Relaxed crystal structures

ZrMn6AlSn5 (P-6m2), relaxed in r2SCAN:
{"group": "P-6m2", "cell": {"a": 5.497, "c": 9.027}, "sites": [["Zr", "1a", 0, 0, 0], ["Mn", "6n", 0.4965, 0.5035, 0.2397], ["Al", "1c", "1/3", "2/3", 0], ["Sn", "1d", "1/3", "2/3", 0.5], ["Sn", "1e", "2/3", "1/3", 0], ["Sn", "1f", "2/3", "1/3", 0.5], ["Sn", "2g", 0, 0, 0.3305]]}

MgMn6Sn4Si2 (P6/mmm), relaxed in r2SCAN:
{"group": "P6/mmm", "cell": {"a": 5.475, "c": 8.495}, "sites": [["Mg", "1a", 0, 0, 0], ["Mn", "6i", 0.5, 0, 0.2222], ["Si", "2c", "1/3", "2/3", 0], ["Sn", "2d", "1/3", "2/3", 0.5], ["Sn", "2e", 0, 0, 0.3281]]}

YMn3SnB (P6/mmm), relaxed in r2SCAN:
{"group": "P6/mmm", "cell": {"a": 5.498, "c": 7.175}, "sites": [["Y", "1a", 0, 0, 0], ["Y", "1b", 0, 0, 0.5], ["Mn", "6i", 0.5, 0, 0.1944], ["B", "2c", "1/3", "2/3", 0], ["Sn", "2d", "1/3", "2/3", 0.5]]}

ZrMn3SnB (P6/mmm), relaxed in r2SCAN:
{"group": "P6/mmm", "cell": {"a": 5.305, "c": 7.208}, "sites": [["Zr", "1a", 0, 0, 0], ["Zr", "1b", 0, 0, 0.5], ["Mn", "6i", 0.5, 0, 0.1964], ["B", "2c", "1/3", "2/3", 0], ["Sn", "2d", "1/3", "2/3", 0.5]]}

Zr3Mn3Sn2Si (P-62m), relaxed in r2SCAN:
{"group": "P-62m", "cell": {"a": 7.039, "c": 3.954}, "sites": [["Zr", "3g", 0.6037, 0, 0.5], ["Mn", "3f", 0.2279, 0, 0], ["Sn", "2c", "1/3", "2/3", 0], ["Si", "1b", 0, 0, 0.5]]}

LiMnPtSn (F-43m), relaxed in r2SCAN:
{"group": "F-43m", "cell": {"a": 6.344}, "sites": [["Sn", "4a", 0, 0, 0], ["Mn", "4b", 0.5, 0.5, 0.5], ["Pt", "4c", 0.25, 0.25, 0.25], ["Li", "4d", 0.75, 0.75, 0.75]]}

LiMnNiSn (F-43m), relaxed in r2SCAN:
{"group": "F-43m", "cell": {"a": 6.106}, "sites": [["Sn", "4a", 0, 0, 0], ["Mn", "4b", 0.5, 0.5, 0.5], ["Ni", "4c", 0.25, 0.25, 0.25], ["Li", "4d", 0.75, 0.75, 0.75]]}

MgMnIrSn (F-43m), relaxed in r2SCAN:
{"group": "F-43m", "cell": {"a": 6.41}, "sites": [["Sn", "4a", 0, 0, 0], ["Mn", "4b", 0.5, 0.5, 0.5], ["Ir", "4c", 0.25, 0.25, 0.25], ["Mg", "4d", 0.75, 0.75, 0.75]]}

MnRhZnSn (I-4m2), relaxed in r2SCAN:
{"group": "I-4m2", "cell": {"a": 4.744, "c": 5.651}, "sites": [["Mn", "2a", 0, 0, 0], ["Rh", "2c", 0, 0.5, 0.25], ["Zn", "2d", 0, 0.5, 0.75], ["Sn", "2b", 0, 0, 0.5]]}

LiMnCoSn (F-43m), relaxed in r2SCAN:
{"group": "F-43m", "cell": {"a": 6.111}, "sites": [["Sn", "4a", 0, 0, 0], ["Mn", "4b", 0.5, 0.5, 0.5], ["Co", "4c", 0.25, 0.25, 0.25], ["Li", "4d", 0.75, 0.75, 0.75]]}

Li3Mn5Pt4Sn4 (P-43m), relaxed in r2SCAN:
{"group": "P-43m", "cell": {"a": 6.365}, "sites": [["Mn", "1a", 0, 0, 0], ["Li", "3c", 0, 0.5, 0.5], ["Sn", "4e", 0.2523, 0.2523, 0.2523], ["Mn", "4e", 0.7505, 0.7505, 0.7505], ["Pt", "1b", 0.5, 0.5, 0.5], ["Pt", "3d", 0.5, 0, 0]]}
